Relaxed structures: Pa-3 MgTe2(110) on R3m BaTiO3(11-20)

1 cell of MgTe2(110) on 3 of BaTiO3(11-20), with [001] along [2-201]; the film is strained by −1.4% and −1.7% in the plane and +1.1% along its normal. The learned potential PET-MAD placed the film on the substrate, for up to three pairs of terminations. DFT then relaxed up to 6 Å on each side of the interface, with the rest of the substrate held and the rest of the film rigid, and the same atoms of each slab alone.

The interface (21 Ba, 18 Mg, 63 O, 36 Te and 21 Ti atoms), relaxed in r2SCAN+rVV10:
159
Lattice="-3.9862 5.6645 0 -8.0184 -5.6645 0 0 0 56" pbc="T T F"
O -10.045 -1.433 6.618
O -6.043 -1.433 6.618
O -2.042 -1.433 6.618
Ba -8.023 -0.022 7.65
Ba -4.021 -0.022 7.65
Ba -4.006 5.642 7.65
O -8.06 -2.998 7.793
O -8.044 2.667 7.793
O -4.043 2.667 7.793
Ti -10.016 -2.634 7.873
Ti -6.014 -2.634 7.873
Ti -5.999 3.031 7.873
O -10.047 1.244 9.134
O -6.046 1.244 9.134
O -2.044 1.244 9.134
O -10.05 -1.507 9.285
O -6.048 -1.507 9.285
O -6.033 4.158 9.285
Ba -8.014 -2.841 10.648
O -8.079 -0.052 10.595
O -4.078 -0.052 10.595
O -0.076 -0.052 10.595
Ti -9.947 0.079 10.592
Ti -5.945 0.079 10.592
Ti -1.944 0.079 10.592
Ba -7.999 2.823 10.648
Ba -3.997 2.823 10.648
O -10.051 -1.495 12.048
O -6.049 -1.495 12.048
O -10.043 1.338 12.013
O -6.042 1.338 12.013
O -2.04 1.338 12.013
O -6.034 4.17 12.048
O -8.079 -2.893 13.444
Ti -9.973 -2.778 13.444
Ti -5.972 -2.778 13.444
Ba -8.006 -0.004 13.444
Ba -4.004 -0.004 13.444
O -8.064 2.771 13.444
O -4.062 2.771 13.444
Ti -5.956 2.886 13.444
Ba -3.989 5.661 13.444
O -10.051 -1.495 14.84
O -6.049 -1.495 14.84
O -6.034 4.17 14.84
O -10.043 1.338 14.875
O -6.042 1.338 14.875
O -2.04 1.338 14.875
Ba -8.013 -2.836 16.271
O -8.071 -0.061 16.271
O -4.07 -0.061 16.271
Ti -9.966 0.054 16.271
Ti -5.964 0.054 16.271
Ti -1.962 0.054 16.271
Ba -7.998 2.828 16.271
Ba -3.997 2.828 16.271
O -4.054 5.604 16.271
O -10.051 -1.495 17.702
O -6.049 -1.495 17.702
O -10.043 1.338 17.667
O -6.042 1.338 17.667
O -2.04 1.338 17.667
O -6.034 4.17 17.702
O -8.079 -2.893 19.098
Ti -9.973 -2.778 19.098
Ti -5.972 -2.778 19.098
Ba -8.006 -0.004 19.098
Ba -4.004 -0.004 19.098
O -8.064 2.771 19.098
O -4.062 2.771 19.098
Ti -5.956 2.886 19.098
Ba -3.989 5.661 19.098
O -10.052 -1.501 20.477
O -6.042 -1.464 20.468
O -6.035 1.341 20.528
O -10.048 1.369 20.528
O -6.038 4.154 20.514
O -2.048 1.335 20.578
Ba -8.017 -2.854 21.891
O -4.087 -0.063 21.934
O -8.069 -0.032 21.904
Ti -5.943 -0.036 21.875
Ti -9.928 0.088 21.93
Ba -7.984 2.82 21.929
Ba -3.994 2.809 21.888
O -4.074 5.6 21.947
Ti -1.961 0.029 21.991
O -6.091 -1.47 23.203
O -10.019 -1.447 23.324
O -10.038 1.27 23.335
O -6.033 1.326 23.352
O -2.074 1.293 23.427
O -2.051 -1.408 23.462
O -8.094 -2.99 24.602
Ti -9.941 -2.712 24.62
Ti -5.933 2.653 24.627
O -4.097 -2.831 24.669
Ti -6.012 -2.654 24.714
O -4.025 2.781 24.66
Ba -3.974 5.583 24.722
Ba -4.04 -0.058 24.938
Ba -7.992 0.061 24.904
O -6.18 -1.38 25.847
O -6.01 1.697 26.147
O -9.975 -1.753 26.163
Te -6.226 -4.319 27.233
Te -1.636 -0.718 27.872
Mg -9.599 -1.341 28.013
Mg -5.519 1.965 28.004
Te -4.367 -0.799 28.293
Te -7.543 -2.949 29.175
Te -7.7 0.986 29.506
Te -3.615 2.027 30.337
Mg -1.056 0.559 30.521
Te -10.612 -1.062 30.629
Mg -4.994 -2.309 30.668
Te -6.564 -0.139 31.782
Te -2.507 -1.575 31.974
Te -8.395 -3.797 33.098
Te -5.641 -3.767 33.098
Mg -9.01 -0.952 33.098
Mg -5.005 1.882 33.098
Te -3.47 -0.303 34.226
Te -3.458 3.947 34.484
Mg -5.015 -2.362 35.617
Te -7.485 -0.824 35.614
Mg -1.006 0.465 35.613
Te -6.529 1.758 35.617
Te -2.54 2.65 36.742
Te -6.558 -4.429 37.003
Mg -9.014 -0.95 38.135
Te -4.386 -0.965 38.135
Te -1.631 -0.935 38.135
Mg -5.001 1.88 38.135
Te -7.479 -3.136 39.263
Te -7.467 1.115 39.521
Mg -5.015 -2.367 40.65
Te -10.538 -1.074 40.654
Mg -1.006 0.47 40.654
Te -3.475 2.008 40.651
Te -6.55 -0.182 41.78
Te -2.549 -1.597 42.04
Te -8.395 -3.797 43.172
Te -5.641 -3.767 43.172
Mg -9.01 -0.952 43.172
Mg -5.005 1.882 43.172
Te -3.438 -0.305 44.319
Te -3.442 3.932 44.483
Te -7.446 -0.809 45.541
Te -6.598 1.802 45.616
Mg -5 -2.282 45.82
Mg -0.939 0.348 45.765
Te -2.42 2.651 46.733
Te -6.574 -4.284 47.304
Mg -4.874 1.854 47.794
Mg -8.968 -0.954 47.868
Te -1.593 -1.056 48.269
Te -4.376 -0.905 48.365
Te -7.689 -2.875 49.427

The strained slab of Pa-3 MgTe2(110) alone (18 Mg and 36 Te atoms), relaxed in r2SCAN+rVV10:
54
Lattice="-3.9862 5.6645 0 -8.0184 -5.6645 0 0 0 35.84" pbc="T T F"
Te -10.353 0.985 6.598
Te -1.603 -0.997 7.656
Te -4.389 -0.875 7.745
Mg -9.045 -0.936 8.135
Mg -5.084 1.898 8.226
Te -7.451 -3.274 8.736
Te -7.545 1.106 9.296
Mg -0.996 0.372 10.218
Mg -5.05 -2.254 10.262
Te -3.391 1.956 10.429
Te -10.546 -1.101 10.487
Te -6.542 -0.174 11.539
Te -2.555 -1.599 11.733
Te -8.376 -3.805 12.881
Te -5.621 -3.775 12.881
Mg -8.991 -0.96 12.881
Mg -4.986 1.875 12.881
Te -3.451 -0.311 14.01
Te -3.439 3.94 14.267
Mg -4.996 -2.37 15.4
Te -7.465 -0.832 15.397
Mg -0.986 0.458 15.397
Te -6.51 1.751 15.4
Te -2.521 2.643 16.526
Te -6.539 -4.436 16.787
Mg -8.995 -0.958 17.918
Te -4.367 -0.972 17.918
Te -1.612 -0.943 17.918
Mg -4.982 1.873 17.918
Te -7.46 -3.143 19.047
Te -7.448 1.107 19.304
Mg -4.996 -2.375 20.434
Te -10.519 -1.082 20.437
Mg -0.986 0.462 20.437
Te -3.456 2 20.434
Te -6.53 -0.19 21.563
Te -2.53 -1.604 21.823
Te -8.376 -3.805 22.955
Te -5.621 -3.775 22.955
Mg -8.991 -0.96 22.955
Mg -4.986 1.875 22.955
Te -3.418 -0.313 24.102
Te -3.422 3.925 24.266
Te -7.426 -0.816 25.325
Te -6.579 1.794 25.399
Mg -0.919 0.34 25.548
Mg -4.981 -2.289 25.603
Te -2.401 2.644 26.516
Te -6.555 -4.292 27.087
Mg -4.855 1.846 27.578
Mg -8.949 -0.961 27.651
Te -1.574 -1.063 28.052
Te -4.357 -0.913 28.148
Te -7.67 -2.883 29.21
